Relaxed structures from a DFT study of ZrCp(NMe2)3 adsorbed on amorphous SiO2 with 4.1 OH per nm²

They can include metastable forms and reference structures, such as a clean host or a free molecule. Learned potentials proposed many of the starting structures, and made any amorphous part.

A slab (C11H35N3O60Si29Zr), relaxed in r2SCAN+rVV10 with the first 34 atoms held:
139
Lattice="12.0481 0 0 -0.1842 12.0409 0 0 0 35" pbc="T T F"
H 6.495 8.504 5
H 1.397 2.37 5.221
H 5.891 4.253 5.189
H 11.44 11.547 5.236
O 0.269 11.591 5.618
O 0.771 2.226 5.933
O 8.161 3.645 6.092
H 10.633 4.226 6.212
Si 6.606 3.958 6.436
Si 6.571 8.685 6.449
Si 0.771 0.764 6.654
O 7.192 10.182 6.744
H 2.94 4.14 6.884
Si 9.444 3.98 7.027
O 5.941 2.668 7.147
O 7.549 7.546 7.092
O 5.076 8.57 7.086
O 2.237 0.405 7.21
O 6.488 5.182 7.481
O 9.145 0.083 7.704
O 11.695 0.874 7.784
O 9.067 5.368 7.81
O 3.884 10.753 7.875
O 9.703 2.679 7.951
Si 7.654 6.183 7.968
Si 7.948 10.878 8
Si 3.326 0.06 8.346
Si 10.2 1.178 8.301
Si 4.285 9.267 8.312
O 8.806 9.659 8.647
O 2.967 8.441 8.835
O 6.863 11.426 9.101
O 5.329 9.28 9.562
O 2.308 11.819 9.685
Si 3.014 4.291 8.327
O 3.006 5.885 8.473
O 4.473 1.161 8.659
Si 5.366 2.512 8.668
O 4.381 3.741 8.991
O 1.796 3.574 9.125
O 7.311 6.418 9.532
Si 2.844 7.024 9.574
O 6.53 2.611 9.809
O 10.346 1.093 9.903
Si 9.19 9.46 10.214
O 1.39 6.825 10.262
O 11.721 3.272 10.546
O 10.677 9.985 10.485
Si 1.289 3.314 10.643
O 4.126 7.032 10.582
O 8.995 7.948 10.709
Si 7.105 11.488 10.706
O 9.038 3.173 10.79
Si 10.448 2.356 10.921
Si 4.966 8.396 10.912
O 7.973 0.853 11.046
Si 7.606 2.425 11.012
Si 7.658 7.062 10.968
Si 1.996 0.285 11.133
O 8.162 10.343 11.104
O 1.943 1.921 11.2
O 0.316 11.795 11.362
O 6.406 7.976 11.502
O 1.678 4.598 11.587
Si 1.14 6.141 11.717
O 5.863 11.343 11.736
Si 11.417 10.572 11.794
O 3.99 9.261 11.863
O 7.947 6.008 12.147
O 11.693 6.181 12.319
O 0.246 9.333 12.345
O 2.74 11.615 12.264
O 10.733 1.819 12.413
O 7.107 2.745 12.519
O 1.959 7.163 12.709
O 10.33 11.21 12.838
Si 3.36 10.277 12.953
Si 1.155 8.447 13.357
H 7.955 10.287 13.421
Si 5.947 11.281 13.386
Si 10.306 0.669 13.47
H 0.68 2.884 13.713
Si 8.325 6.352 13.708
O 9.714 7.201 13.702
O 8.774 1.001 13.854
Si 7.385 1.87 13.883
Si 11.201 6.547 13.872
O 2.284 9.482 13.883
O 7.1 10.237 13.864
O 4.546 10.717 13.947
O 6.251 0.723 13.993
H 2.413 4.896 14.061
C 1.635 2.818 14.216
H 6.965 8.078 14.183
C 2.537 3.89 14.428
O 7.134 7.162 14.44
O 0.148 7.769 14.423
O 8.611 4.976 14.531
O 11.277 0.665 14.758
C 2.184 1.669 14.829
H 9.591 4.924 14.753
O 11.221 5.303 14.843
H 1.724 0.691 14.857
H 7.708 3.691 15.047
O 7.272 2.814 15.174
C 3.647 3.404 15.153
H 11.406 1.438 15.332
C 3.423 2.035 15.416
H 4.515 3.975 15.449
H 2.682 6.313 15.633
H 4.095 1.37 15.937
H 0.405 5.544 15.925
H 10.298 3.743 16.415
H 9.718 2.071 16.531
Zr 1.533 3.221 16.637
C 2.189 6.43 16.594
N 1.088 5.46 16.731
H 1.805 7.451 16.664
C 10.358 2.828 17.003
N 11.743 2.395 17.109
H 11.344 0.325 17.361
H 2.921 6.264 17.386
H 4.757 2.985 17.57
H 0.88 0.849 17.936
C 11.874 1.149 17.855
C 0.307 5.756 17.947
H -0.093 6.773 17.899
H 9.935 3.023 18
H 11.519 5.062 18.033
N 2.769 3.076 18.26
C 4.192 2.937 18.497
H 0.944 5.669 18.829
H 11.482 1.248 18.877
H 4.418 1.981 18.99
H 4.554 3.735 19.159
H 0.967 3.136 19.377
C 2.046 3.029 19.526
H 2.218 2.08 20.052
H 2.37 3.839 20.194

A slab (C11H35N3O60Si29Zr), relaxed in r2SCAN+rVV10 with the first 34 atoms held:
139
Lattice="12.0481 0 0 -0.1842 12.0409 0 0 0 35" pbc="T T F"
H 6.495 8.504 5
H 1.397 2.37 5.221
H 5.891 4.253 5.189
H 11.44 11.547 5.236
O 0.269 11.591 5.618
O 0.771 2.226 5.933
O 8.161 3.645 6.092
H 10.633 4.226 6.212
Si 6.606 3.958 6.436
Si 6.571 8.685 6.449
Si 0.771 0.764 6.654
O 7.192 10.182 6.744
H 2.94 4.14 6.884
Si 9.444 3.98 7.027
O 5.941 2.668 7.147
O 7.549 7.546 7.092
O 5.076 8.57 7.086
O 2.237 0.405 7.21
O 6.488 5.182 7.481
O 9.145 0.083 7.704
O 11.695 0.874 7.784
O 9.067 5.368 7.81
O 3.884 10.753 7.875
O 9.703 2.679 7.951
Si 7.654 6.183 7.968
Si 7.948 10.878 8
Si 3.326 0.06 8.346
Si 10.2 1.178 8.301
Si 4.285 9.267 8.312
O 8.806 9.659 8.647
O 2.967 8.441 8.835
O 6.863 11.426 9.101
O 5.329 9.28 9.562
O 2.308 11.819 9.685
Si 3.01 4.302 8.327
O 3.025 5.898 8.454
O 4.473 1.162 8.662
Si 5.363 2.517 8.667
O 4.37 3.74 8.989
O 1.786 3.624 9.15
O 7.325 6.423 9.536
Si 2.856 7.02 9.571
O 6.531 2.643 9.798
O 10.356 1.1 9.904
Si 9.198 9.481 10.217
O 1.414 6.781 10.278
O 10.681 10.019 10.493
O 11.732 3.267 10.583
O 4.137 7.03 10.58
Si 1.299 3.322 10.667
O 9.006 7.966 10.715
Si 7.109 11.496 10.706
O 9.047 3.181 10.796
Si 10.452 2.35 10.941
Si 4.968 8.4 10.91
O 7.964 0.873 11.005
Si 7.606 2.442 11
Si 7.665 7.084 10.966
Si 2.016 0.293 11.133
O 8.175 10.364 11.105
O 1.98 1.928 11.185
O 0.336 11.816 11.382
O 6.412 7.993 11.496
O 1.699 4.576 11.655
Si 1.18 6.126 11.749
O 5.873 11.343 11.743
O 3.978 9.263 11.847
Si 11.425 10.598 11.806
O 7.95 6.043 12.163
O 0.256 9.339 12.323
O 2.776 11.636 12.259
O 10.715 1.812 12.434
O 11.721 6.163 12.352
O 7.095 2.755 12.505
O 1.97 7.184 12.716
Si 3.377 10.286 12.945
O 10.375 11.221 12.886
Si 1.174 8.478 13.343
Si 5.949 11.297 13.395
Si 10.273 0.684 13.516
H 1.089 2.121 13.478
H 8.015 10.46 13.6
O 8.682 0.891 13.733
Si 8.285 6.434 13.718
O 9.725 7.198 13.725
Si 7.364 1.848 13.854
Si 11.22 6.616 13.857
O 2.289 9.512 13.876
O 7.115 10.277 13.895
O 4.566 10.684 13.943
O 6.178 0.753 13.977
H 2.661 2.648 14.099
H 7.027 8.26 14.155
C 1.59 2.582 14.338
H 1.183 3.595 14.413
O 7.14 7.33 14.4
O 0.153 7.812 14.414
O 8.47 5.073 14.599
H 1.283 11.986 14.579
O 10.995 0.83 14.922
H 9.394 4.95 14.894
O 11.216 5.358 14.866
H 7.653 3.689 15.027
H 11.861 1.284 15.183
O 7.335 2.771 15.159
H 2.989 0.507 15.288
C 1.901 0.477 15.436
H 2.01 6.467 15.436
H 2.78 4.886 15.542
N 1.328 1.812 15.553
H 11.966 5.197 15.567
C 2.244 5.645 16.121
H 10.877 3.23 16.209
H 1.496 11.926 16.325
N 1.029 5.092 16.722
H 2.933 6.036 16.88
H 9.809 2.066 16.965
H 0.161 6.991 17.086
C 10.429 2.944 17.172
H 4.365 3.345 17.211
Zr 1.194 3.036 17.283
H 9.778 3.776 17.478
H 3.505 0.85 17.626
C 0.414 6.068 17.622
C 3.633 3.045 17.948
H 11.547 5.657 18.051
C 3.178 1.724 18.166
N 11.454 2.672 18.174
H 1.09 6.339 18.445
C 2.968 3.893 18.865
H 3.099 4.961 18.953
C 2.22 1.756 19.203
H 10.257 1.334 19.272
C 10.873 2.232 19.418
H 1.678 0.907 19.59
C 2.091 3.1 19.636
H 10.221 3.005 19.849
H 11.648 1.998 20.147
H 1.433 3.459 20.412

A slab (C11H35N3O60Si29Zr), relaxed in r2SCAN+rVV10 with the first 34 atoms held:
139
Lattice="12.0481 0 0 -0.1842 12.0409 0 0 0 35" pbc="T T F"
H 6.495 8.504 5
H 1.397 2.37 5.221
H 5.891 4.253 5.189
H 11.44 11.547 5.236
O 0.269 11.591 5.618
O 0.771 2.226 5.933
O 8.161 3.645 6.092
H 10.633 4.226 6.212
Si 6.606 3.958 6.436
Si 6.571 8.685 6.449
Si 0.771 0.764 6.654
O 7.192 10.182 6.744
H 2.94 4.14 6.884
Si 9.444 3.98 7.027
O 5.941 2.668 7.147
O 7.549 7.546 7.092
O 5.076 8.57 7.086
O 2.237 0.405 7.21
O 6.488 5.182 7.481
O 9.145 0.083 7.704
O 11.695 0.874 7.784
O 9.067 5.368 7.81
O 3.884 10.753 7.875
O 9.703 2.679 7.951
Si 7.654 6.183 7.968
Si 7.948 10.878 8
Si 3.326 0.06 8.346
Si 10.2 1.178 8.301
Si 4.285 9.267 8.312
O 8.806 9.659 8.647
O 2.967 8.441 8.835
O 6.863 11.426 9.101
O 5.329 9.28 9.562
O 2.308 11.819 9.685
Si 3.017 4.288 8.328
O 3.023 5.885 8.452
O 4.473 1.161 8.659
Si 5.368 2.511 8.668
O 4.383 3.739 8.993
O 1.802 3.582 9.141
O 7.323 6.418 9.537
Si 2.847 7.016 9.559
O 6.538 2.612 9.8
O 10.354 1.099 9.904
O 1.387 6.782 10.233
Si 9.199 9.47 10.212
O 10.684 9.998 10.487
O 11.735 3.273 10.575
O 4.124 7.025 10.574
Si 1.304 3.313 10.661
O 9.004 7.957 10.714
Si 7.108 11.486 10.704
O 9.044 3.174 10.786
Si 10.454 2.355 10.935
Si 4.961 8.393 10.907
Si 7.609 2.429 11.008
Si 7.662 7.076 10.967
Si 2.008 0.282 11.142
O 7.965 0.855 11.052
O 8.169 10.347 11.098
O 1.957 1.919 11.219
O 0.333 11.787 11.387
O 6.402 7.977 11.496
O 1.724 4.591 11.608
Si 1.177 6.134 11.709
O 5.862 11.316 11.724
O 3.972 9.258 11.843
Si 11.393 10.594 11.813
O 7.965 6.04 12.164
O 2.773 11.631 12.268
O 10.713 1.826 12.428
O 11.738 6.115 12.358
O 0.18 9.338 12.399
O 7.098 2.765 12.506
O 1.961 7.225 12.643
O 10.288 11.241 12.822
Si 3.374 10.277 12.947
Si 1.16 8.471 13.353
Si 5.959 11.269 13.373
Si 10.287 0.69 13.509
H 8.022 10.396 13.479
H 0.694 3.204 13.682
Si 8.303 6.401 13.724
O 9.758 7.134 13.767
O 6.214 0.724 13.946
O 8.742 1.03 13.867
Si 7.343 1.877 13.871
Si 11.254 6.549 13.875
O 2.281 9.506 13.872
O 7.145 10.265 13.859
O 4.579 10.664 13.936
H 2.414 2.87 13.986
H 2.165 5.477 14.249
H 7.051 8.235 14.159
O 7.169 7.308 14.411
O 0.201 7.729 14.433
C 1.43 2.962 14.457
O 8.447 5.022 14.584
O 11.236 0.666 14.786
H 1.151 1.964 14.828
H 9.368 4.851 14.854
O 11.216 5.278 14.871
H 7.513 3.708 15.064
O 7.157 2.802 15.164
H -0.001 4.777 15.186
C 2.347 5.059 15.242
H 3.395 4.732 15.255
N 1.433 3.962 15.534
H 11.23 1.273 15.595
H 3.534 1.799 15.577
H 3.482 0.054 15.845
H 2.223 5.865 15.965
C 3.525 1.028 16.349
H 9.273 2.388 16.454
H 10.31 3.81 16.669
H 4.488 1.083 16.876
N 11.248 1.974 17.109
C 10.065 2.826 17.076
N 2.408 1.2 17.263
Zr 1.147 2.809 17.262
H 10.084 0.224 17.351
H 11.792 0.041 17.745
C 10.946 0.727 17.808
H 0.662 5.96 17.804
H 2.201 11.263 17.995
H 9.64 2.973 18.079
H 3.208 5.12 18.058
C 2.48 0.255 18.357
C 1.001 5.12 18.393
C 2.34 4.672 18.519
H 3.437 0.329 18.895
H 10.703 0.9 18.866
H 1.675 0.423 19.079
C 0.18 4.253 19.14
H 11.156 4.321 19.238
C 2.346 3.536 19.359
H 3.215 2.963 19.645
C 1.008 3.265 19.73
H 0.673 2.456 20.363

A slab (C11H35N3O60Si29Zr), relaxed in r2SCAN+rVV10 with the first 34 atoms held:
139
Lattice="12.0481 0 0 -0.1842 12.0409 0 0 0 35" pbc="T T F"
H 6.495 8.504 5
H 1.397 2.37 5.221
H 5.891 4.253 5.189
H 11.44 11.547 5.236
O 0.269 11.591 5.618
O 0.771 2.226 5.933
O 8.161 3.645 6.092
H 10.633 4.226 6.212
Si 6.606 3.958 6.436
Si 6.571 8.685 6.449
Si 0.771 0.764 6.654
O 7.192 10.182 6.744
H 2.94 4.14 6.884
Si 9.444 3.98 7.027
O 5.941 2.668 7.147
O 7.549 7.546 7.092
O 5.076 8.57 7.086
O 2.237 0.405 7.21
O 6.488 5.182 7.481
O 9.145 0.083 7.704
O 11.695 0.874 7.784
O 9.067 5.368 7.81
O 3.884 10.753 7.875
O 9.703 2.679 7.951
Si 7.654 6.183 7.968
Si 7.948 10.878 8
Si 3.326 0.06 8.346
Si 10.2 1.178 8.301
Si 4.285 9.267 8.312
O 8.806 9.659 8.647
O 2.967 8.441 8.835
O 6.863 11.426 9.101
O 5.329 9.28 9.562
O 2.308 11.819 9.685
Si 3.011 4.298 8.329
O 2.994 5.892 8.479
O 4.472 1.165 8.662
Si 5.367 2.518 8.676
O 4.38 3.748 8.987
O 1.794 3.592 9.138
O 7.312 6.413 9.536
Si 2.837 7.028 9.585
O 6.513 2.629 9.84
O 10.351 1.089 9.9
Si 9.192 9.461 10.213
O 1.392 6.814 10.297
O 11.706 3.288 10.531
O 10.688 9.961 10.484
Si 1.271 3.316 10.646
O 4.12 7.038 10.592
O 8.99 7.95 10.709
Si 7.113 11.491 10.704
O 9.043 3.18 10.771
Si 10.447 2.357 10.911
Si 4.956 8.407 10.914
O 7.977 0.861 11.02
Si 7.616 2.43 11.023
Si 7.644 7.076 10.966
Si 1.993 0.285 11.129
O 8.184 10.36 11.104
O 1.909 1.915 11.188
O 0.318 11.778 11.331
O 6.401 8 11.488
O 1.656 4.58 11.624
O 5.872 11.346 11.735
Si 1.149 6.131 11.755
Si 11.454 10.54 11.778
O 3.975 9.275 11.856
O 7.916 6.05 12.177
O 0.302 9.303 12.299
O 2.733 11.627 12.271
O 10.738 1.807 12.394
O 11.694 6.162 12.375
H 4.561 2.377 12.627
O 7.205 2.729 12.562
O 1.965 7.149 12.744
H 5.654 4.598 12.914
O 10.418 11.165 12.878
Si 3.364 10.292 12.957
H 2.986 3.016 13.095
H 4.052 5.267 13.247
Si 10.36 0.649 13.449
Si 1.184 8.452 13.365
Si 5.962 11.29 13.385
C 3.925 2.615 13.495
H 8.01 10.413 13.548
C 4.923 4.774 13.715
Si 8.205 6.495 13.732
O 9.665 7.236 13.722
O 8.798 0.828 13.786
Si 7.487 1.813 13.901
Si 11.155 6.65 13.859
O 2.296 9.493 13.895
O 7.113 10.234 13.856
O 4.561 10.725 13.937
O 6.3 0.718 13.995
H 3.702 1.673 14.003
H 1.952 4.604 14.098
H 7.015 8.393 14.101
O 7.074 7.454 14.344
N 4.572 3.543 14.394
H 5.37 5.492 14.409
O 0.117 7.818 14.411
O 11.331 0.9 14.724
O 8.29 5.173 14.671
O 11.028 5.409 14.893
H 9.198 4.978 14.964
H 7.546 3.646 15.138
O 7.618 2.679 15.235
C 1.89 4.656 15.175
H 11.829 4.966 15.225
H 11.344 0.242 15.421
H 2.937 6.564 15.647
H 0.867 2.745 15.681
C 1.327 3.664 16.015
C 2.432 5.675 15.997
H 4.878 0.239 16.184
Zr 3.888 3.642 16.363
H 5.651 1.782 16.534
H 5.281 6.377 16.475
H 2.28 12.008 16.593
C 4.88 1.079 16.889
N 3.576 1.717 16.965
H 6.874 5.982 17.097
C 2.545 0.782 17.33
C 2.199 5.317 17.346
C 5.799 5.901 17.311
H 1.577 1.278 17.396
C 1.53 4.075 17.359
N 5.39 4.522 17.475
H 5.211 0.707 17.87
H 1.227 3.531 18.241
H 2.501 5.886 18.212
H 5.596 6.496 18.216
H 2.752 0.312 18.302
H 7.16 3.864 18.426
C 6.073 3.909 18.593
H 5.72 2.889 18.758
H 5.909 4.472 19.525

A slab (C11H35N3O60Si29Zr), relaxed in r2SCAN+rVV10 with the first 34 atoms held:
139
Lattice="12.0481 0 0 -0.1842 12.0409 0 0 0 35" pbc="T T F"
H 6.495 8.504 5
H 1.397 2.37 5.221
H 5.891 4.253 5.189
H 11.44 11.547 5.236
O 0.269 11.591 5.618
O 0.771 2.226 5.933
O 8.161 3.645 6.092
H 10.633 4.226 6.212
Si 6.606 3.958 6.436
Si 6.571 8.685 6.449
Si 0.771 0.764 6.654
O 7.192 10.182 6.744
H 2.94 4.14 6.884
Si 9.444 3.98 7.027
O 5.941 2.668 7.147
O 7.549 7.546 7.092
O 5.076 8.57 7.086
O 2.237 0.405 7.21
O 6.488 5.182 7.481
O 9.145 0.083 7.704
O 11.695 0.874 7.784
O 9.067 5.368 7.81
O 3.884 10.753 7.875
O 9.703 2.679 7.951
Si 7.654 6.183 7.968
Si 7.948 10.878 8
Si 3.326 0.06 8.346
Si 10.2 1.178 8.301
Si 4.285 9.267 8.312
O 8.806 9.659 8.647
O 2.967 8.441 8.835
O 6.863 11.426 9.101
O 5.329 9.28 9.562
O 2.308 11.819 9.685
Si 3.021 4.298 8.326
O 3.051 5.895 8.438
O 4.473 1.16 8.661
Si 5.364 2.512 8.664
O 4.38 3.738 8.995
O 1.802 3.608 9.144
O 7.318 6.416 9.537
Si 2.858 7.013 9.557
O 6.538 2.62 9.789
O 10.354 1.104 9.903
O 1.412 6.753 10.237
Si 9.187 9.472 10.219
O 10.665 10.012 10.515
O 11.731 3.284 10.553
O 4.136 7.028 10.573
Si 1.299 3.321 10.659
O 8.995 7.958 10.709
Si 7.106 11.498 10.705
O 9.042 3.186 10.785
Si 10.454 2.371 10.918
Si 4.968 8.396 10.909
O 7.974 0.867 11.03
Si 7.608 2.438 10.994
Si 7.662 7.068 10.972
Si 2.001 0.28 11.135
O 8.16 10.355 11.108
O 1.946 1.915 11.198
O 0.329 11.782 11.385
O 6.406 7.979 11.502
O 1.718 4.57 11.637
Si 1.179 6.122 11.722
O 5.863 11.359 11.735
Si 11.412 10.578 11.83
O 3.986 9.262 11.852
O 7.955 6.029 12.164
O 11.733 6.155 12.314
O 2.764 11.631 12.266
O 10.724 1.828 12.409
O 0.204 9.322 12.389
O 7.076 2.767 12.486
O 1.983 7.203 12.651
H 4.231 5.621 12.809
Si 3.364 10.276 12.948
O 10.358 11.24 12.899
H 4.274 3.954 13.409
Si 1.16 8.435 13.359
Si 5.945 11.305 13.384
Si 10.266 0.707 13.475
H 7.997 10.402 13.485
H 2.752 2.242 13.551
C 4.496 4.99 13.666
Si 8.361 6.405 13.715
O 9.773 7.207 13.68
O 8.713 1 13.795
H 5.58 5.073 13.816
Si 7.344 1.897 13.855
Si 11.235 6.502 13.868
O 2.277 9.495 13.869
O 7.122 10.296 13.877
O 4.563 10.691 13.937
O 6.195 0.76 13.975
H 1.893 3.633 14.206
H 7.082 8.215 14.158
H 1.167 2.03 14.336
C 2.121 2.567 14.384
O 7.215 7.295 14.427
H 3.827 7.44 14.362
O 0.205 7.699 14.433
O 8.582 5.044 14.579
O 11.147 0.82 14.836
H 9.575 4.949 14.78
O 11.17 5.232 14.796
N 3.772 5.4 14.857
H 7.705 3.731 15.008
H 3.779 0.597 15.13
O 7.272 2.85 15.138
C 4.062 6.783 15.206
H 10.953 1.588 15.38
H 5.116 6.933 15.461
N 2.789 2.368 15.666
H 2.194 0.364 15.885
C 3.104 0.979 15.901
H 0.312 4.968 15.863
H 3.442 7.117 16.046
Zr 3.03 4.236 16.349
N 0.85 4.877 16.778
H 1.171 6.96 16.805
H 3.589 0.853 16.868
H 5.97 5.078 16.969
H 0.256 2.874 17.057
H 5.487 2.467 17.2
C 0.674 6.2 17.408
C 0.094 3.849 17.52
H 11.073 4.085 17.508
H 11.66 6.456 17.455
C 5.176 4.635 17.553
C 4.917 3.248 17.681
C 4.19 5.329 18.291
H 1.09 6.2 18.416
H 4.108 6.402 18.387
C 3.785 3.087 18.517
H 0.435 3.797 18.555
H 3.329 2.15 18.799
C 3.329 4.37 18.885
H 2.491 4.586 19.529

A slab (C11H35N3O60Si29Zr), relaxed in r2SCAN+rVV10 with the first 34 atoms held:
139
Lattice="12.0481 0 0 -0.1842 12.0409 0 0 0 35" pbc="T T F"
H 6.495 8.504 5
H 1.397 2.37 5.221
H 5.891 4.253 5.189
H 11.44 11.547 5.236
O 0.269 11.591 5.618
O 0.771 2.226 5.933
O 8.161 3.645 6.092
H 10.633 4.226 6.212
Si 6.606 3.958 6.436
Si 6.571 8.685 6.449
Si 0.771 0.764 6.654
O 7.192 10.182 6.744
H 2.94 4.14 6.884
Si 9.444 3.98 7.027
O 5.941 2.668 7.147
O 7.549 7.546 7.092
O 5.076 8.57 7.086
O 2.237 0.405 7.21
O 6.488 5.182 7.481
O 9.145 0.083 7.704
O 11.695 0.874 7.784
O 9.067 5.368 7.81
O 3.884 10.753 7.875
O 9.703 2.679 7.951
Si 7.654 6.183 7.968
Si 7.948 10.878 8
Si 3.326 0.06 8.346
Si 10.2 1.178 8.301
Si 4.285 9.267 8.312
O 8.806 9.659 8.647
O 2.967 8.441 8.835
O 6.863 11.426 9.101
O 5.329 9.28 9.562
O 2.308 11.819 9.685
Si 3.005 4.29 8.331
O 2.962 5.881 8.496
O 4.47 1.167 8.663
Si 5.365 2.519 8.669
O 4.382 3.752 8.986
O 1.801 3.546 9.129
O 7.311 6.422 9.531
Si 2.828 7.03 9.594
O 6.535 2.63 9.806
O 10.369 1.105 9.902
Si 9.199 9.467 10.211
O 1.393 6.825 10.329
O 10.691 9.983 10.48
O 11.743 3.288 10.583
O 4.127 7.035 10.583
Si 1.314 3.31 10.658
O 8.997 7.956 10.705
Si 7.116 11.494 10.704
O 9.057 3.18 10.793
Si 10.467 2.364 10.926
Si 4.962 8.402 10.912
O 7.988 0.864 11.009
Si 7.619 2.434 11.002
Si 7.652 7.079 10.96
Si 2.015 0.283 11.14
O 8.188 10.363 11.105
O 1.956 1.914 11.222
O 0.34 11.779 11.37
O 6.407 7.996 11.493
O 1.755 4.582 11.592
O 5.883 11.347 11.74
Si 1.2 6.112 11.787
Si 11.455 10.543 11.786
O 3.979 9.271 11.852
O 7.94 6.034 12.148
O 0.283 9.294 12.31
O 2.772 11.636 12.272
O 10.746 1.804 12.413
O 7.13 2.734 12.514
O 11.775 6.066 12.463
O 2.006 7.162 12.752
O 10.394 11.171 12.872
Si 3.379 10.289 12.958
Si 10.313 0.647 13.446
Si 1.195 8.451 13.364
H 7.99 10.332 13.422
Si 5.966 11.281 13.392
Si 8.312 6.436 13.694
O 9.746 7.209 13.665
O 8.763 0.908 13.78
H 0.464 3.864 13.768
Si 7.413 1.841 13.869
H 1.748 2.641 13.884
Si 11.221 6.588 13.945
O 2.289 9.517 13.885
O 7.134 10.245 13.858
O 4.576 10.696 13.945
O 6.252 0.725 13.991
H 7.045 8.253 14.167
C 1.311 3.527 14.358
H 2.072 4.309 14.374
O 7.171 7.322 14.398
O 0.165 7.813 14.429
O 8.51 5.067 14.556
O 11.241 0.835 14.776
H 9.45 4.975 14.846
H 7.696 3.702 14.99
O 11.143 5.412 15.021
O 7.395 2.781 15.157
H 11.437 0.039 15.275
H 0.078 2.593 15.617
N 0.857 3.238 15.724
H 2.193 1.591 15.917
H 1.758 6.22 15.936
H 10.216 8.536 16.224
C 1.911 2.511 16.444
H 3.22 5.344 16.425
H 2.795 3.141 16.524
H 9.456 6.974 16.545
C 2.394 5.963 16.802
H 10.434 2.156 17.005
H 8.726 4.214 17.013
C 10.122 7.73 16.971
Zr 11.795 5.148 17.057
H 2.82 6.916 17.146
H 0.439 8.986 17.25
N 11.405 7.173 17.332
H 1.581 2.262 17.45
C 10.468 2.997 17.683
C 9.564 4.088 17.681
N 1.624 5.298 17.835
H 9.605 8.162 17.844
C 0.175 8.182 17.959
H 1.098 7.752 18.344
C 11.388 3.199 18.734
H 3.281 4.329 18.711
C 9.92 4.952 18.74
H 11.699 8.662 18.802
H 0.151 2.544 19.011
C 2.425 4.965 18.982
H 9.429 5.878 18.996
C 11.053 4.411 19.384
H 2.84 5.866 19.46
H 1.83 4.434 19.725
H 11.573 4.853 20.221

A slab (C11H35N3O60Si29Zr), relaxed in r2SCAN+rVV10 with the first 34 atoms held:
139
Lattice="12.0481 0 0 -0.1842 12.0409 0 0 0 35" pbc="T T F"
H 6.495 8.504 5
H 1.397 2.37 5.221
H 5.891 4.253 5.189
H 11.44 11.547 5.236
O 0.269 11.591 5.618
O 0.771 2.226 5.933
O 8.161 3.645 6.092
H 10.633 4.226 6.212
Si 6.606 3.958 6.436
Si 6.571 8.685 6.449
Si 0.771 0.764 6.654
O 7.192 10.182 6.744
H 2.94 4.14 6.884
Si 9.444 3.98 7.027
O 5.941 2.668 7.147
O 7.549 7.546 7.092
O 5.076 8.57 7.086
O 2.237 0.405 7.21
O 6.488 5.182 7.481
O 9.145 0.083 7.704
O 11.695 0.874 7.784
O 9.067 5.368 7.81
O 3.884 10.753 7.875
O 9.703 2.679 7.951
Si 7.654 6.183 7.968
Si 7.948 10.878 8
Si 3.326 0.06 8.346
Si 10.2 1.178 8.301
Si 4.285 9.267 8.312
O 8.806 9.659 8.647
O 2.967 8.441 8.835
O 6.863 11.426 9.101
O 5.329 9.28 9.562
O 2.308 11.819 9.685
Si 3.02 4.3 8.331
O 3.023 5.895 8.468
O 4.471 1.164 8.66
Si 5.364 2.514 8.662
O 4.389 3.748 8.989
O 1.815 3.6 9.16
O 7.329 6.399 9.545
Si 2.847 7.024 9.58
O 6.547 2.626 9.777
O 10.37 1.1 9.899
Si 9.183 9.466 10.22
O 1.406 6.788 10.285
O 11.741 3.29 10.547
O 10.671 9.983 10.507
O 4.125 7.041 10.594
O 9.067 3.194 10.75
Si 1.306 3.321 10.675
O 8.995 7.951 10.712
Si 7.114 11.507 10.702
Si 10.471 2.369 10.908
Si 4.968 8.406 10.916
O 8.006 0.871 10.993
Si 7.638 2.44 10.958
Si 7.66 7.065 10.977
Si 1.992 0.287 11.132
O 8.157 10.353 11.107
O 1.95 1.919 11.217
O 0.312 11.794 11.343
O 6.409 7.985 11.489
O 1.697 4.58 11.654
O 5.865 11.415 11.73
Si 1.169 6.126 11.757
Si 11.433 10.568 11.803
O 4.012 9.277 11.88
O 7.931 6.056 12.211
O 11.707 6.175 12.344
O 0.271 9.332 12.348
O 2.728 11.616 12.262
O 10.736 1.832 12.4
O 7.14 2.77 12.459
O 1.979 7.171 12.722
O 10.38 11.209 12.882
Si 3.364 10.295 12.962
H 5.926 5.09 13.281
Si 1.18 8.45 13.369
Si 5.929 11.374 13.381
Si 10.319 0.692 13.457
H 4.266 4.515 13.48
H 4.624 6.24 13.643
H 7.987 10.505 13.559
O 9.683 7.267 13.69
O 8.746 0.917 13.755
Si 7.435 1.896 13.82
C 5.007 5.239 13.842
Si 8.233 6.519 13.764
Si 11.157 6.621 13.838
O 2.302 9.487 13.894
O 7.088 10.33 13.861
O 4.543 10.785 13.934
O 6.235 0.82 13.98
H 7.048 8.482 14.182
O 7.065 7.52 14.337
O 0.142 7.767 14.411
O 11.237 0.931 14.765
O 11.127 5.334 14.811
H 7.793 3.835 14.917
O 8.187 5.366 14.871
O 7.461 2.899 15.057
H 10.234 5.07 15.083
H 4.799 7.806 15.051
N 5.255 5.069 15.284
H 5.704 4.16 15.382
H 11.225 0.282 15.469
H 3.338 4.192 15.599
H 3.434 5.941 15.857
H 4.833 9.332 15.941
H 8.878 9.723 15.883
C 3.966 5.001 15.991
C 4.66 8.25 16.035
H 3.6 8.134 16.315
H 10.614 8.313 16.424
H 7.243 9.424 16.503
Zr 7.117 6.373 16.605
C 8.3 9.251 16.699
N 8.599 7.839 16.806
H 10.35 6.663 16.964
N 5.536 7.66 17.025
H 8.689 3.528 17.099
H 4.125 4.849 17.056
C 10.008 7.689 17.097
H 6.043 3.405 17.378
H 8.566 9.789 17.624
C 8.092 4.192 17.703
C 6.686 4.142 17.833
H 10.255 8.002 18.126
C 5.229 8.259 18.309
H 5.343 9.353 18.268
C 8.561 5.264 18.48
H 9.589 5.562 18.597
H 4.186 8.061 18.605
C 6.29 5.186 18.705
H 5.281 5.416 19.01
C 7.452 5.883 19.097
H 5.882 7.895 19.097
H 7.503 6.735 19.756
